Relaxed point defects in InGa7Mg4Te16 (P-4)

Each is one defect in a periodic cell, named by the atoms that it adds and removes. Nearby atoms may have rearranged, and its site needn't be the most stable one. Unless it was free, the lattice is the bulk crystal's, which may come from another functional.

One interstitial Ga atom (Ga15In2Mg8Te32, charge +1), loosely relaxed in r2SCAN:
57
Lattice="-8.8043 -8.8043 0 8.8043 -8.8043 0 0 -8.8043 11.9404" pbc="T T T"
In -8.765 -8.805 0.009
Te -2.156 -13.152 1.301
Te -2.403 -8.925 1.339
Te -2.153 -4.264 1.322
Te 2.132 -13.342 1.38
Te 6.406 -8.897 1.384
Te -6.362 -8.707 1.447
Te 2.428 -8.692 1.403
Te 2.143 -4.496 1.363
Ga -2.256 -11.072 2.877
Mg 2.343 -11.021 2.936
Mg -2.272 -6.564 2.895
Mg -2.197 -15.415 2.985
Ga 2.246 -15.415 3.02
Mg -6.546 -11.023 3.022
Ga 6.593 -10.993 2.971
Ga 2.35 -6.579 2.95
Te -0.053 -11.133 4.431
Te 0.144 -6.439 4.441
Te -0.092 -19.658 4.553
Te 0.122 -15.527 4.586
Te -4.461 -15.325 4.644
Te 4.552 -11.089 4.636
Te 4.315 -15.315 4.661
Te -4.236 -11.073 4.658
Ga -1.615 -8.751 4.823
Ga 0.034 -21.869 5.976
Ga -4.393 -17.612 5.968
Ga 4.277 -17.595 6.02
Ga 0.008 -13.307 6
Te 6.529 -13.29 7.25
Te 2.018 -17.724 7.35
Te -2.126 -17.505 7.324
Te -2.297 -13.32 7.273
Te -6.478 -13.079 7.259
Te 2.308 -13.106 7.258
Te 2.102 -8.911 7.259
Te -2.314 -8.732 7.575
Mg -2.198 -19.816 8.91
Ga 2.201 -19.846 8.921
Mg -6.558 -15.403 8.853
Ga -2.198 -15.398 8.902
Mg 2.218 -15.381 8.901
Ga 2.219 -11.011 8.868
Ga 6.655 -15.258 8.975
Mg -2.185 -11.158 9.032
Te -0.022 -24.018 10.488
Te 0.111 -20.028 10.495
Te 4.275 -19.772 10.55
Te -4.508 -19.731 10.5
Te -4.284 -15.465 10.519
Te 4.53 -15.416 10.518
Te -0.094 -15.205 10.47
Te 0.175 -11.202 10.503
In 0.026 -17.608 11.892
Ga -4.434 -13.222 11.918
Ga 4.372 -13.173 11.891

One interstitial Ga atom (Ga15In2Mg8Te32, charge +2, atomic moments summing to 0.6 μB), relaxed in r2SCAN:
57
Lattice="-8.8043 -8.8043 0 8.8043 -8.8043 0 0 -8.8043 11.9404" pbc="T T T"
In 8.796 -8.804 0.006
Te 2.096 -13.354 1.333
Te -2.173 -13.085 1.325
Te 2.096 -4.52 1.329
Te -2.162 -4.259 1.331
Te -2.433 -8.889 1.355
Te 6.356 -8.891 1.373
Te -6.386 -8.721 1.398
Te 2.397 -8.711 1.375
Mg 2.325 -11.05 2.884
Ga -2.343 -10.991 2.896
Mg -2.341 -6.564 2.886
Ga 2.32 -6.604 2.905
Mg -2.23 -15.389 2.954
Ga 2.208 -15.432 2.97
Mg -6.605 -11.031 2.974
Ga 6.563 -10.98 2.959
Te -0.088 -11.197 4.384
Te 0.076 -6.415 4.402
Te -0.125 -19.639 4.541
Te 0.09 -15.568 4.545
Te -4.514 -15.306 4.621
Te 4.275 -15.319 4.616
Te -4.304 -11.108 4.624
Te 4.508 -11.095 4.619
Ga -0.061 -8.81 5.826
Ga 4.307 -17.614 5.878
Ga 4.46 -8.798 5.879
Ga -0.019 -21.829 5.988
Ga -0.015 -13.373 5.985
Te -2.328 -13.335 7.233
Te 6.469 -13.291 7.225
Te -6.512 -13.069 7.237
Te 2.298 -13.116 7.222
Te 2.095 -17.704 7.3
Te -2.148 -17.508 7.322
Te 2.228 -8.878 7.426
Te -2.3 -8.72 7.477
Mg -2.249 -19.826 8.9
Ga 2.195 -19.815 8.886
Ga -2.219 -15.386 8.891
Mg 2.217 -15.39 8.887
Ga 2.152 -11.138 8.934
Mg -6.594 -15.265 8.954
Ga 6.627 -15.254 8.952
Mg -2.239 -11.157 8.975
Te 0.091 -20.006 10.443
Te -0.108 -15.206 10.443
Te -0.092 -24.003 10.507
Te 4.255 -19.761 10.535
Te -4.556 -19.743 10.51
Te -4.286 -15.456 10.526
Te 4.519 -15.434 10.512
Te 0.082 -11.215 10.506
Ga 4.369 -22.014 11.917
In -0.012 -17.607 11.872
Ga 4.362 -13.19 11.899

One interstitial In atom (Ga14In3Mg8Te32, charge +3), relaxed in r2SCAN:
57
Lattice="-8.8043 -8.8043 0 8.8043 -8.8043 0 0 -8.8043 11.9404" pbc="T T T"
Ga 4.398 -13.21 0.006
In -0.001 -8.806 0.075
Te 6.358 -8.892 1.345
Te 2.127 -4.544 1.349
Te 2.125 -13.344 1.364
Te -2.14 -13.063 1.365
Te -2.436 -8.897 1.446
Te -6.375 -8.729 1.372
Te -2.142 -4.275 1.377
Te 2.42 -8.709 1.466
Mg -2.388 -15.385 2.879
Ga 2.368 -15.449 2.916
Mg -6.423 -11.044 2.896
Ga 6.419 -10.966 2.908
Ga -2.224 -10.999 3.009
Mg 2.207 -11.046 3.003
Mg -2.212 -6.578 3.007
Ga 2.219 -6.595 3.011
Te -0.08 -19.93 4.392
Te 0.063 -15.28 4.395
Te -0.106 -10.937 4.589
Te 0.109 -6.66 4.597
Te -4.52 -15.292 4.657
Te 4.303 -15.289 4.664
Te -4.278 -11.118 4.671
Te 4.498 -11.125 4.667
Ga -4.266 -8.796 5.87
Ga 4.267 -8.805 5.861
In -0.001 -17.606 5.987
Ga -0.015 -13.089 6.076
Ga 0.003 -4.501 6.076
Te -2.341 -13.313 7.271
Te 6.477 -13.321 7.266
Te -6.481 -13.101 7.275
Te 2.313 -13.09 7.269
Te 2.101 -8.905 7.335
Te -2.113 -8.703 7.36
Te 2.352 -17.679 7.544
Te -2.354 -17.538 7.54
Mg -6.572 -15.395 8.932
Ga 6.623 -15.378 8.926
Mg -2.228 -11.026 8.939
Ga 2.2 -11.024 8.92
Mg -2.23 -19.991 9.049
Ga 2.174 -19.98 9.032
Ga -2.168 -15.237 9.03
Mg 2.238 -15.224 9.05
Te -0.084 -24.002 10.489
Te 0.104 -11.217 10.481
Te 0.09 -20.023 10.571
Te 4.279 -19.752 10.573
Te -4.544 -19.739 10.571
Te -4.273 -15.469 10.572
Te 4.557 -15.463 10.569
Te -0.08 -15.202 10.568
Ga 4.401 -13.201 11.934
In 0.001 -8.808 11.895

One interstitial In atom (Ga14In3Mg8Te32, charge +1), loosely relaxed in r2SCAN:
57
Lattice="-8.8043 -8.8043 0 8.8043 -8.8043 0 0 -8.8043 11.9404" pbc="T T T"
In -8.792 -8.809 0.002
Te -2.213 -13.154 1.278
Te -2.441 -8.932 1.349
Te -2.196 -4.273 1.318
Te 2.087 -13.365 1.389
Te 6.371 -8.891 1.361
Te -6.389 -8.711 1.443
Te 2.397 -8.687 1.422
Te 2.105 -4.47 1.354
Ga -2.311 -11.1 2.874
Mg 2.338 -11.04 2.923
Mg -2.304 -6.559 2.902
Ga 2.358 -6.545 2.933
Mg -2.224 -15.415 2.967
Ga 2.202 -15.433 3.033
Mg -6.582 -11.015 3.03
Ga 6.562 -10.984 2.95
Te -0.064 -11.291 4.369
Te 0.153 -6.294 4.392
Te -0.135 -19.594 4.546
Te 0.078 -15.599 4.589
Te -4.473 -15.32 4.644
Te 4.533 -11.093 4.629
Te 4.272 -15.328 4.668
Te -4.278 -11.081 4.678
In -1.52 -8.756 4.948
Ga 0.02 -21.788 5.983
Ga 4.181 -17.603 6.041
Ga -0.008 -13.387 6.008
Ga 4.372 -8.812 5.957
Te 6.507 -13.282 7.24
Te 2.044 -8.908 7.225
Te -2.176 -17.511 7.334
Te -2.314 -13.341 7.282
Te -6.503 -13.053 7.276
Te 2.289 -13.125 7.257
Te 1.923 -17.728 7.375
Te -2.497 -8.75 7.728
Mg -6.599 -15.403 8.83
Ga 2.175 -11.009 8.842
Mg -2.232 -19.82 8.919
Ga -2.236 -15.411 8.922
Mg 2.173 -15.383 8.917
Ga 2.156 -19.838 8.953
Ga 6.612 -15.228 8.993
Mg -2.229 -11.212 9.078
Te -0.051 -24.024 10.479
Te 0.067 -20.043 10.522
Te -4.555 -19.699 10.476
Te -4.332 -15.489 10.514
Te 4.483 -15.374 10.527
Te -0.135 -15.215 10.493
Te 0.152 -11.211 10.502
Te 4.23 -19.8 10.581
Ga 4.316 -22.06 11.926
In -0.008 -17.618 11.914
Ga 4.314 -13.134 11.874

One interstitial In atom (Ga14In3Mg8Te32, charge +2, atomic moments summing to 0.6 μB), loosely relaxed in r2SCAN:
57
Lattice="-8.8043 -8.8043 0 8.8043 -8.8043 0 0 -8.8043 11.9404" pbc="T T T"
Ga 4.368 -13.187 0.017
In 0.006 -8.806 0.049
Ga 4.386 -4.405 0.016
Te 2.109 -13.308 1.377
Te -2.145 -13.057 1.365
Te -2.432 -8.891 1.414
Te 6.391 -8.901 1.401
Te -6.393 -8.703 1.42
Te 2.431 -8.721 1.439
Te 2.115 -4.561 1.363
Te -2.166 -4.295 1.363
Mg -2.339 -15.365 2.905
Ga 2.347 -15.393 2.942
Mg -6.428 -11.058 2.898
Ga 6.462 -11.012 2.929
Ga -2.209 -10.979 3
Mg 2.214 -11.025 3.027
Mg -2.209 -6.589 2.999
Ga 2.227 -6.627 3.012
Te -0.056 -20.116 4.334
Te 0.085 -15.134 4.381
Te -0.109 -10.822 4.595
Te 0.112 -6.791 4.587
Te -4.51 -15.319 4.655
Te 4.316 -15.305 4.664
Te -4.266 -11.096 4.657
Te 4.514 -11.102 4.677
In -0.072 -17.635 5.898
Ga -4.272 -8.798 5.917
Ga 4.273 -8.804 5.928
Ga -0.005 -13.012 6.037
Ga 0.003 -4.595 6.023
Te -2.321 -13.297 7.271
Te 6.498 -13.34 7.277
Te -6.493 -13.115 7.263
Te 2.307 -13.071 7.281
Te 2.053 -8.909 7.335
Te -2.076 -8.701 7.36
Te 2.364 -17.671 7.53
Te -2.427 -17.533 7.625
Mg -6.578 -15.395 8.921
Ga 6.616 -15.393 8.937
Mg -2.225 -11.021 8.936
Ga 2.197 -11.013 8.927
Mg -2.23 -19.991 9.05
Ga 2.195 -19.944 8.984
Ga -2.191 -15.239 9.023
Mg 2.237 -15.247 9.022
Te -0.084 -24.012 10.497
Te 0.114 -20.016 10.543
Te -0.084 -15.204 10.549
Te 0.101 -11.213 10.497
Te -4.546 -19.765 10.578
Te 4.283 -19.752 10.559
Te 4.549 -15.457 10.573
Te -4.294 -15.422 10.573
In 0.004 -8.808 11.916

Te in place of one Mg atom (Ga14In2Mg7Te33, charge +2), relaxed in r2SCAN:
56
Lattice="-8.8043 -8.8043 0 8.8043 -8.8043 0 0 -8.8043 11.9404" pbc="T T T"
In 0.007 -17.615 0.037
Ga 4.391 -13.208 0.013
Ga -4.427 -13.138 0.08
In 0.014 -8.865 0.105
Te 2.125 -13.326 1.37
Te -2.137 -13.113 1.389
Te -2.439 -8.91 1.431
Te -6.384 -8.704 1.44
Te 2.101 -4.522 1.386
Te -2.14 -4.311 1.372
Te 6.393 -8.906 1.451
Te 2.441 -8.688 1.453
Mg -2.209 -15.406 3.04
Ga 2.251 -15.403 3.001
Mg -6.605 -11.017 3.003
Ga -2.253 -11.016 3.005
Mg 2.214 -11.024 2.993
Ga 6.554 -11.037 3.017
Mg -2.211 -6.6 3.019
Ga 2.247 -6.592 3.039
Te -0.124 -19.769 4.584
Te 0.144 -15.464 4.595
Te -4.318 -11.097 4.647
Te -0.121 -10.901 4.561
Te 0.119 -6.682 4.592
Te -4.492 -15.317 4.664
Te 4.308 -15.304 4.65
Te 4.472 -11.093 4.673
Ga -0.022 -13.177 5.879
Ga -4.336 -8.795 5.91
Ga -0.004 -4.42 5.945
Ga -4.409 -17.594 5.988
Te 2.123 -17.897 7.222
Te 2.37 -12.926 7.159
Te -2.122 -17.5 7.335
Te -2.27 -13.28 7.264
Te 6.502 -13.296 7.268
Te -6.517 -13.128 7.276
Te 2.104 -8.888 7.319
Te -2.124 -8.713 7.332
Ga 6.666 -15.376 8.843
Mg -2.199 -19.824 8.917
Mg -6.62 -15.39 8.934
Ga -2.271 -15.363 8.86
Te 2.174 -15.394 8.919
Mg -2.199 -11.023 8.932
Ga 2.23 -19.933 8.972
Ga 2.22 -10.936 8.958
Te -0.14 -24.011 10.529
Te 0.108 -19.99 10.501
Te -4.289 -15.453 10.549
Te 0.124 -11.194 10.495
Te -4.491 -19.754 10.555
Te 4.309 -19.762 10.561
Te 4.609 -15.478 10.628
Te -0.252 -15.159 10.656

Te in place of one Mg atom (Ga14In2Mg7Te33, charge +1, atomic moments summing to 0.6 μB), relaxed in r2SCAN:
56
Lattice="-8.8043 -8.8043 0 8.8043 -8.8043 0 0 -8.8043 11.9404" pbc="T T T"
In 0.019 -17.597 0.041
Ga -4.384 -13.224 0.012
Ga 4.383 -13.219 0.014
In 0.026 -8.859 0.091
Te 2.133 -13.315 1.398
Te -2.118 -13.117 1.382
Te -2.425 -8.911 1.428
Te 6.404 -8.903 1.446
Te 2.45 -8.691 1.448
Te 2.15 -4.516 1.382
Te -2.148 -4.316 1.374
Te -6.385 -8.699 1.475
Mg -2.183 -15.401 3.032
Ga 2.266 -15.392 3.033
Mg -6.586 -11.028 3.022
Ga -2.246 -11.027 2.99
Mg 2.227 -11.01 3.014
Ga 6.558 -11.036 3.006
Mg -2.202 -6.606 3.022
Ga 2.266 -6.585 3.025
Te -0.125 -10.88 4.549
Te -0.127 -19.773 4.576
Te 0.154 -15.439 4.618
Te -4.288 -11.093 4.646
Te 0.136 -6.672 4.582
Te -4.469 -15.318 4.655
Te 4.332 -15.311 4.673
Te 4.494 -11.091 4.677
Ga 0.012 -13.133 5.898
Ga -4.385 -17.59 5.99
Ga -4.308 -8.806 5.952
Ga 0.003 -4.417 5.957
Te 2.147 -18.012 7.156
Te 2.368 -12.89 7.181
Te -2.241 -13.276 7.294
Te 6.519 -13.299 7.291
Te -6.504 -13.171 7.276
Te 2.128 -8.881 7.32
Te -2.114 -17.474 7.365
Te -2.103 -8.682 7.376
Te 1.676 -15.406 8.586
Mg -2.194 -19.819 8.915
Mg -6.637 -15.402 8.932
Ga -2.304 -15.353 8.926
Ga 6.613 -15.352 8.936
Mg -2.185 -11.009 8.939
Ga 2.257 -19.954 8.952
Ga 2.247 -10.923 8.974
Te -0.107 -24.009 10.533
Te 0.128 -19.986 10.487
Te 0.141 -11.18 10.505
Te -4.469 -19.764 10.571
Te 4.316 -19.772 10.566
Te -4.352 -15.468 10.566
Te 4.54 -15.481 10.568
Te -0.304 -15.146 10.695

Te in place of one Ga atom (Ga13In2Mg8Te33, charge +3), relaxed in r2SCAN:
56
Lattice="-8.8043 -8.8043 0 8.8043 -8.8043 0 0 -8.8043 11.9404" pbc="T T T"
Ga 4.356 -4.434 0.108
In 0.095 -8.718 0.177
Te 1.743 -12.855 0.755
Te -6.232 -8.87 1.206
Te -2.166 -13.091 1.436
Te 6.444 -8.89 1.435
Te 2.092 -4.561 1.438
Te -2.39 -4.297 1.384
Te -2.366 -8.919 1.475
Te 2.529 -8.62 1.485
Te 2.265 -15.357 2.932
Mg 2.192 -10.935 2.943
Mg -2.264 -15.406 3.024
Mg -6.603 -11.085 3.035
Ga 6.521 -11.01 2.989
Mg -2.165 -6.581 3.01
Ga -2.231 -11.018 3.074
Ga 2.278 -6.58 3.119
Te -0.157 -19.727 4.55
Te 4.462 -11.141 4.608
Te -0.074 -10.962 4.596
Te 0.12 -6.651 4.641
Te 0.1 -15.539 4.729
Te -4.322 -11.065 4.669
Te -4.461 -15.381 4.755
Te 4.384 -15.282 4.829
Ga 0.002 -21.964 5.939
Ga 0.092 -13.147 6.041
Ga 4.392 -8.905 6.022
Ga 4.376 -17.67 6.094
Te -2.253 -13.41 7.213
Te 6.492 -13.331 7.298
Te -6.512 -13.105 7.26
Te 2.105 -8.968 7.349
Te -2.111 -8.679 7.302
Te 2.055 -17.708 7.35
Te -2.125 -17.602 7.441
Te 2.363 -13.122 7.357
Mg -6.602 -15.414 8.845
Mg -2.119 -11.074 8.771
Ga 2.375 -19.834 8.852
Ga -2.194 -15.418 8.943
Ga 6.571 -15.417 8.929
Mg -2.372 -19.911 9.034
Mg 2.211 -15.41 8.988
Ga 2.15 -11.044 8.963
Te -0.101 -24.078 10.435
Te 4.443 -19.586 10.408
Te -4.328 -15.361 10.503
Te -0.112 -15.246 10.529
Te 0.06 -11.307 10.504
Te 4.522 -15.436 10.583
Te 0.375 -20.022 10.675
Te -4.643 -19.724 10.723
Ga 4.312 -21.833 11.715
In -0.032 -8.871 11.847

Te in place of one Ga atom (Ga13In2Mg8Te33, charge +1), relaxed in r2SCAN:
56
Lattice="-8.8043 -8.8043 0 8.8043 -8.8043 0 0 -8.8043 11.9404" pbc="T T T"
Ga -4.37 -13.195 0.064
Ga 4.36 -13.215 0.067
Te 2.082 -13.35 1.437
Te -2.44 -8.855 1.364
Te 6.382 -8.941 1.365
Te -6.347 -8.76 1.371
Te 2.428 -8.688 1.395
Te 2.139 -4.517 1.385
Te -2.149 -4.294 1.386
Te -2.098 -13.068 1.457
Mg -2.212 -15.46 2.97
Ga 2.268 -15.502 2.982
Mg -6.555 -11.031 3.013
Mg 2.249 -10.986 2.981
Ga 6.574 -11.001 2.99
Ga -2.231 -10.903 2.994
Mg -2.226 -6.59 3.005
Ga 2.252 -6.609 2.998
Te 0.144 -15.906 4.506
Te -0.082 -10.518 4.526
Te -0.102 -19.737 4.564
Te -4.481 -15.339 4.627
Te 4.516 -11.074 4.64
Te 0.118 -6.685 4.568
Te 4.298 -15.343 4.651
Te -4.265 -11.074 4.66
Te -0.072 -13.203 5.875
Ga -0.018 -4.405 5.914
Ga -4.399 -17.604 5.976
Ga 4.403 -17.61 6.008
Te 6.498 -13.302 7.278
Te -6.529 -13.111 7.272
Te 2.42 -13.115 7.329
Te 2.13 -8.914 7.333
Te 2.129 -17.731 7.359
Te -2.142 -17.491 7.357
Te -2.534 -13.304 7.44
Te -2.142 -8.682 7.381
Ga 2.194 -19.857 8.924
Mg -2.182 -19.834 8.912
Mg -6.617 -15.383 8.91
Ga 6.611 -15.35 8.932
Ga 2.238 -10.983 8.95
Mg 2.219 -15.452 8.976
Ga -2.254 -15.44 9
Mg -2.234 -10.953 9.011
Te -0.096 -24.016 10.509
Te 0.105 -20.01 10.506
Te -4.474 -19.786 10.543
Te -0.115 -15.192 10.496
Te 0.13 -11.226 10.485
Te 4.248 -19.786 10.583
Te -4.348 -15.462 10.59
Te 4.539 -15.417 10.566
In 0.004 -17.603 11.936
In 0.018 -8.817 11.932

Te in place of one Ga atom (Ga13In2Mg8Te33, charge +2, atomic moments summing to 0.6 μB), relaxed in r2SCAN:
56
Lattice="-8.8043 -8.8043 0 8.8043 -8.8043 0 0 -8.8043 11.9404" pbc="T T T"
In 0.041 -8.777 0.036
Ga -4.409 -13.245 0.068
Te 2.015 -13.118 1.092
Te -6.197 -8.939 1.128
Te -2.137 -13.105 1.424
Te 6.461 -8.892 1.439
Te 2.11 -4.568 1.381
Te -2.2 -4.287 1.384
Te -2.375 -8.913 1.456
Te 2.44 -8.686 1.462
Mg -2.277 -15.403 3.045
Te 2.184 -15.431 2.968
Mg -6.581 -11.096 2.985
Ga -2.227 -11.015 3.038
Mg 2.224 -10.984 3.014
Ga 6.563 -11.005 3.004
Mg -2.168 -6.586 2.995
Ga 2.222 -6.609 3.053
Te -0.104 -19.735 4.551
Te -4.312 -11.057 4.646
Te 4.509 -11.106 4.643
Te -0.094 -10.991 4.593
Te 0.105 -6.66 4.63
Te -4.524 -15.338 4.693
Te 4.39 -15.268 4.802
Te -0.053 -15.574 4.871
Ga 0.002 -21.98 5.948
Ga 4.388 -8.83 5.989
Ga 4.404 -17.656 6.07
Ga -0.033 -13.165 6.076
Te -2.36 -13.299 7.291
Te 6.493 -13.29 7.288
Te -6.517 -13.097 7.274
Te 2.292 -13.111 7.315
Te 2.125 -8.931 7.346
Te -2.095 -8.663 7.322
Te 2.112 -17.704 7.359
Te -2.129 -17.493 7.353
Ga 2.241 -19.84 8.899
Mg -6.585 -15.388 8.883
Ga -2.194 -15.355 8.929
Ga 6.602 -15.366 8.921
Mg -2.214 -10.995 8.88
Ga 2.16 -11.034 8.928
Mg -2.224 -19.81 8.984
Mg 2.221 -15.387 8.961
Te -0.084 -24.039 10.469
Te 0.161 -20.001 10.53
Te 4.313 -19.669 10.514
Te -4.288 -15.413 10.524
Te -0.1 -15.209 10.506
Te 0.063 -11.267 10.472
Te -4.591 -19.757 10.629
Te 4.536 -15.447 10.557
Ga -4.377 -13.131 11.836
In 0.003 -8.856 11.859

Te in place of one In atom (Ga14InMg8Te33, charge +1), relaxed in r2SCAN:
56
Lattice="-8.8043 -8.8043 0 8.8043 -8.8043 0 0 -8.8043 11.9404" pbc="T T T"
Ga -4.401 -13.204 0.019
Te 2.141 -13.312 1.378
Te -2.152 -13.073 1.413
Te -2.427 -8.901 1.435
Te -6.398 -8.699 1.401
Te 2.387 -8.715 1.424
Te 2.137 -4.539 1.39
Te -2.146 -4.292 1.397
Te 6.292 -8.912 1.508
Ga 2.23 -15.36 3.026
Mg -6.598 -11.066 3.019
Ga -2.239 -10.987 3.032
Mg 2.192 -11.011 3.01
Mg -2.192 -6.601 3.011
Ga 2.24 -6.622 3.016
Mg -2.221 -15.34 3.056
Ga 6.553 -11.067 3.069
Te -0.111 -19.721 4.594
Te 0.122 -15.492 4.591
Te 4.317 -15.368 4.626
Te -0.116 -10.93 4.599
Te 0.123 -6.666 4.594
Te -4.512 -15.356 4.661
Te 4.468 -11.082 4.665
Te -4.31 -11.045 4.652
Ga 0.008 -13.203 5.941
Ga 0.002 -4.395 5.944
Ga -4.439 -17.613 6.042
Ga 4.427 -17.605 6.05
Te -2.301 -13.311 7.234
Te 6.492 -13.291 7.229
Te 2.319 -13.131 7.235
Te -2.141 -17.495 7.35
Te -6.503 -13.116 7.251
Te 2.126 -17.721 7.355
Te 2.077 -8.931 7.399
Te -2.09 -8.684 7.416
Ga 2.219 -19.863 8.895
Mg -2.228 -19.834 8.897
Mg -6.568 -15.366 8.924
Ga -2.198 -15.351 8.895
Mg 2.257 -15.389 8.913
Ga 6.636 -15.299 8.923
Mg -2.192 -11.071 8.923
Ga 2.215 -11.107 8.912
Te -0.064 -23.704 10.516
Te 0.1 -20.032 10.464
Te -4.515 -19.779 10.542
Te 4.297 -19.771 10.532
Te -4.264 -15.443 10.547
Te -0.082 -15.198 10.464
Te 0.139 -11.518 10.498
Te 4.558 -15.436 10.554
In -0.025 -17.614 11.888
Te 8.732 -17.602 11.858
Ga -4.397 -13.198 11.938

Mg in place of one Te atom (Ga14In2Mg9Te31, charge +2), loosely relaxed in r2SCAN:
56
Lattice="-8.8043 -8.8043 0 8.8043 -8.8043 0 0 -8.8043 11.9404" pbc="T T T"
In 0.008 -8.83 0.071
Te 6.683 -9.019 1.249
Te 2.112 -13.277 1.325
Te -2.082 -13.083 1.407
Te -2.415 -8.87 1.433
Te -6.323 -8.704 1.411
Te 2.456 -8.668 1.391
Te -2.23 -4.267 1.437
Te 2.316 -4.414 1.518
Mg -2.114 -15.497 2.892
Ga 2.233 -15.378 2.944
Ga -2.193 -10.98 3.015
Mg 2.25 -10.997 2.982
Ga 6.593 -10.889 3.039
Mg -6.548 -10.853 3.13
Ga 2.216 -6.675 3.055
Mg -2.211 -6.63 3.077
Te -0.109 -19.715 4.618
Te -4.451 -15.42 4.566
Te 0.159 -15.399 4.578
Te 4.268 -15.191 4.638
Te -0.068 -10.858 4.57
Te 0.126 -6.633 4.617
Te 4.507 -11.08 4.658
Te -4.235 -10.996 4.697
Ga 4.42 -17.475 5.949
Ga 0.046 -13.117 5.921
Ga 0.009 -21.966 5.982
Ga 4.353 -8.825 6.043
Te -2.301 -13.352 7.163
Te 2.137 -17.631 7.299
Te -2.138 -17.487 7.33
Te 6.537 -13.322 7.316
Te -6.496 -13.037 7.277
Te -2.094 -8.622 7.305
Te 2.067 -8.838 7.448
Te 2.144 -12.83 7.53
Mg -2.906 -10.995 8.387
Ga -2.277 -15.346 8.848
Mg 2.373 -15.295 8.821
Mg -2.279 -19.804 8.896
Ga 2.136 -19.76 8.888
Mg -6.61 -15.284 8.933
Ga 6.694 -15.364 8.976
Ga 1.971 -10.793 9.292
Te -0.045 -15.266 10.347
Te 0.055 -19.974 10.463
Te 4.229 -19.672 10.546
Te -4.272 -15.419 10.541
Te -0.042 -24.267 10.59
Te -4.516 -19.698 10.616
Te 4.566 -15.422 10.561
In 0.324 -9.356 11.53
Mg 0.094 -12.876 11.808
Ga -4.277 -21.963 11.902
Ga 4.327 -21.965 11.855

Mg in place of one Te atom (Ga14In2Mg9Te31, charge +4), loosely relaxed in r2SCAN:
56
Lattice="-8.8043 -8.8043 0 8.8043 -8.8043 0 0 -8.8043 11.9404" pbc="T T T"
Te 2.123 -13.294 1.281
Te -2.079 -12.979 1.268
Te 6.381 -8.962 1.313
Te 2.123 -4.475 1.332
Te -2.425 -8.869 1.385
Te -6.453 -8.8 1.398
Te 2.394 -8.692 1.398
Te -2.103 -4.218 1.368
Mg -2.788 -15.337 2.5
Ga 2.778 -15.421 2.586
Ga 2.154 -6.569 2.944
Mg -2.156 -6.541 2.942
Mg -6.472 -11.079 3.035
Ga -2.243 -10.96 2.951
Mg 2.287 -11.014 2.956
Ga 6.498 -10.966 2.992
Te -0.076 -19.886 4.519
Te -0.07 -10.897 4.484
Te -4.571 -15.231 4.577
Te 4.329 -15.187 4.606
Te 0.097 -6.743 4.577
Te -4.221 -11.064 4.662
Te 4.499 -11.079 4.664
Ga -4.197 -8.722 5.82
Ga 4.221 -8.741 5.801
Ga -0.002 -4.532 5.984
Ga -0.069 -12.664 6.342
Mg -0.011 -18.468 6.939
Te 6.472 -13.318 7.225
Te -6.463 -13.101 7.206
Te -2.392 -13.271 7.251
Te 2.305 -13.044 7.265
Te 2.046 -8.838 7.278
Te -2.06 -8.63 7.334
Te 2.514 -17.599 7.516
Te -2.463 -17.393 7.47
Mg -2.475 -19.882 8.885
Ga 2.365 -19.928 8.914
Mg -6.564 -15.354 8.907
Ga 6.602 -15.328 8.93
Mg -2.245 -10.938 8.917
Ga 2.208 -10.914 8.895
Ga -2.185 -15.214 9.036
Mg 2.252 -15.22 9.047
Te 0.045 -19.813 10.139
Te 0.101 -11.149 10.431
Te -0.083 -23.899 10.46
Te -0.081 -15.124 10.547
Te 4.312 -19.658 10.601
Te -4.593 -19.629 10.602
Te -4.285 -15.393 10.58
Te 4.558 -15.394 10.598
In 8.781 -17.524 11.798
Ga -4.406 -21.917 11.914
Ga 4.455 -21.934 11.917
In -0.008 -17.584 11.901

Mg in place of one Te atom (Ga14In2Mg9Te31, charge +1, atomic moments summing to 0.6 μB), relaxed in r2SCAN:
56
Lattice="-8.8043 -8.8043 0 8.8043 -8.8043 0 0 -8.8043 11.9404" pbc="T T T"
In -0.005 -8.732 0.058
Te 2.168 -13.252 1.322
Te -2.075 -13.081 1.417
Te -2.427 -8.859 1.429
Te 6.43 -8.899 1.434
Te -6.403 -8.688 1.396
Te 2.426 -8.631 1.414
Te -2.109 -4.195 1.365
Te 2.278 -4.389 1.458
Ga 2.246 -15.374 2.923
Mg -2.207 -15.407 3.01
Ga -2.189 -10.976 3.012
Mg 2.27 -10.977 2.992
Mg -2.191 -6.559 3.004
Mg -6.547 -10.857 3.096
Ga 6.565 -10.89 3.068
Ga 2.211 -6.605 3.053
Te 0.159 -15.441 4.535
Te -0.099 -19.729 4.62
Te 4.297 -15.203 4.596
Te -0.057 -10.888 4.569
Te 0.108 -6.637 4.602
Te -4.521 -15.356 4.663
Te 4.505 -11.093 4.694
Te -4.241 -10.999 4.69
Ga 4.427 -17.474 5.936
Ga 0.116 -13.181 5.879
Ga 0.026 -21.983 5.99
Ga 4.322 -8.828 6.074
Te -2.216 -13.353 7.172
Te 2.14 -17.683 7.288
Te -2.132 -17.478 7.328
Te 6.564 -13.32 7.344
Te 2.322 -13.043 7.295
Te -2.091 -8.611 7.291
Te -6.51 -13.11 7.353
Te 2.082 -8.987 7.495
Mg -2.86 -10.998 8.37
Mg 2.347 -15.356 8.823
Mg -2.261 -19.794 8.913
Ga 2.151 -19.791 8.91
Ga -2.227 -15.348 8.868
Mg -6.629 -15.429 8.974
Ga 6.69 -15.372 9.002
Ga 1.927 -11.15 9.195
Te -0.028 -15.137 10.382
Te 0.068 -19.91 10.491
Te 4.267 -19.677 10.53
Te -4.243 -15.405 10.54
Te -0.071 -24.348 10.622
Te -4.529 -19.743 10.552
Te 4.556 -15.423 10.567
Mg 0.222 -12.405 11.497
In 0.024 -9.395 11.793
Ga 4.409 -21.954 11.879
Ga -4.274 -21.944 11.907
